Relaxed surfaces of KNbF6 (Fm-3m)

Miller indices refer to the conventional cell with roughly a = 9.1 Å. A slab's termination, or an adsorbate's site, needn't be the most stable one. Unless it was free, the lattice is the bulk crystal's, which may come from another functional.

A (100) slab (18 F, 3 K and 3 Nb atoms), relaxed in r2SCAN:
24
Lattice="6.4361 0 0 0 6.4361 0 0 0 28.4718" pbc="T T F"
F 0 0 7.79
Nb 0 0 9.663
F 1.352 1.352 9.685
F 5.084 1.352 9.685
K 3.218 3.218 9.739
F 1.352 5.084 9.685
F 5.084 5.084 9.685
F 0 0 11.579
F 3.218 3.218 12.33
K 0 0 14.236
F 1.872 1.872 14.236
F 4.564 1.872 14.236
Nb 3.218 3.218 14.236
F 1.872 4.564 14.236
F 4.564 4.564 14.236
F 3.218 3.218 16.141
F 0 0 16.892
K 3.218 3.218 18.733
Nb 0 0 18.809
F 1.352 1.352 18.787
F 5.084 1.352 18.787
F 1.352 5.084 18.787
F 5.084 5.084 18.787
F 0 0 20.682

A (210) slab (30 F, 5 K and 5 Nb atoms), relaxed in r2SCAN:
40
Lattice="9.102 0 0 -4.551 10.1763 0 0 0 27.1086" pbc="T T F"
F 0 2.891 7.827
F 0 0.335 8.746
Nb 0 2.047 9.5
F 1.924 2.059 9.526
F 7.178 2.059 9.526
K 4.551 2.132 9.592
F 4.551 7.091 9.718
F 0 3.777 10.353
F 4.551 4.517 10.489
F 0 1.283 11.263
F -2.639 6.198 11.409
F 2.639 6.198 11.409
Nb 4.551 6.222 11.368
K 0 5.98 11.711
F 4.551 0.816 11.828
F 4.551 7.867 12.32
F 0 8.456 12.734
F 4.551 5.274 13.045
K 0 0 13.554
F 2.652 0 13.554
Nb 4.551 0 13.554
F 6.45 0 13.554
F 0 4.903 14.064
F 4.551 1.721 14.374
F 0 2.309 14.789
F 0 9.36 15.28
K 4.551 4.196 15.397
Nb 0 3.955 15.74
F 1.912 3.979 15.7
F 7.19 3.979 15.7
F 4.551 8.893 15.846
F 0 5.659 16.619
F 4.551 6.399 16.755
F 0 3.086 17.391
K 0 8.044 17.517
F -2.627 8.117 17.583
F 2.627 8.117 17.583
Nb 4.551 8.13 17.609
F 4.551 9.841 18.363
F 4.551 7.285 19.282

A (320) slab (54 F, 9 K and 9 Nb atoms), relaxed in r2SCAN:
72
Lattice="9.102 0 0 -4.551 16.4088 0 0 0 28.8277" pbc="T T F"
F 0 3.781 7.715
F 0 1.109 8.201
F 4.551 13.648 9.058
Nb 0 2.672 9.227
F 1.924 2.68 9.251
F 7.178 2.68 9.251
K 4.551 2.745 9.35
F 4.551 10.995 9.571
F 0 4.242 10.349
F 4.551 7.313 10.526
F -2.624 12.58 10.619
F 2.624 12.58 10.619
Nb 4.551 12.567 10.588
F 0 1.636 10.845
K 0 12.704 10.765
F 4.551 4.682 10.982
F 4.551 1.223 11.432
F 4.551 14.142 11.693
F 0 15.005 11.925
K 0 6.161 12.08
F 2.638 6.242 12.09
F 6.464 6.242 12.09
Nb 4.551 6.259 12.072
F 4.551 11.526 12.203
F 0 11.123 12.803
K 0 0.028 12.944
F 2.651 0.162 13.011
Nb 4.551 0.169 13.023
F 6.451 0.162 13.011
F 4.551 7.8 13.185
F 0 8.492 13.386
F 4.551 5.136 13.623
F 4.551 1.717 14.114
F 0 4.738 14.264
F -1.897 10.098 14.414
Nb 0 10.098 14.414
F 1.897 10.098 14.414
K 4.551 10.098 14.414
F 0 15.457 14.563
F 0 2.07 14.713
F 4.551 15.059 15.205
F 0 11.703 15.442
F 4.551 12.395 15.643
Nb 0 3.618 15.804
F 1.9 3.625 15.817
F 7.202 3.625 15.817
K 4.551 3.758 15.884
F 0 9.072 16.024
F 4.551 8.669 16.625
F -2.638 13.953 16.737
K 0 14.034 16.748
F 2.638 13.953 16.737
Nb 4.551 13.936 16.755
F 0 5.191 16.902
F 4.551 6.053 17.135
F 0 2.564 17.395
F 4.551 15.513 17.846
F 4.551 2.15 17.982
K 0 7.491 18.063
F 2.624 7.615 18.208
Nb 4.551 7.629 18.24
F 6.478 7.615 18.208
F 4.551 12.882 18.302
F 0 15.953 18.478
F 4.551 9.2 19.257
K 0 1.041 19.478
F 2.627 1.107 19.577
Nb 4.551 1.114 19.601
F 6.475 1.107 19.577
F 4.551 6.547 19.77
F 4.551 2.678 20.626
F 4.551 0.005 21.112

A (110) slab (24 F, 4 K and 4 Nb atoms), relaxed in r2SCAN:
32
Lattice="6.4361 0 0 0 9.102 0 0 0 27.908" pbc="T T F"
F 1.863 0 7.727
F 4.573 0 7.727
Nb 3.218 0 9.016
F 3.218 1.927 9.059
F 3.218 7.175 9.059
K 3.218 4.551 9.339
F 1.892 0 10.411
F 4.544 0 10.411
F 1.334 4.551 11.094
F 5.102 4.551 11.094
K 0 0 12.19
F 0 2.65 12.447
F 0 6.452 12.447
Nb 0 4.551 12.471
F 1.36 4.551 13.793
F 5.076 4.551 13.793
F 1.858 0 14.115
F 4.578 0 14.115
Nb 3.218 0 15.437
F 3.218 1.901 15.461
F 3.218 7.201 15.461
K 3.218 4.551 15.718
F 1.884 0 16.814
F 4.552 0 16.814
F 1.326 4.551 17.497
F 5.11 4.551 17.497
K 0 0 18.569
F 0 2.624 18.849
F 0 6.478 18.849
Nb 0 4.551 18.892
F 1.355 4.551 20.181
F 5.081 4.551 20.181
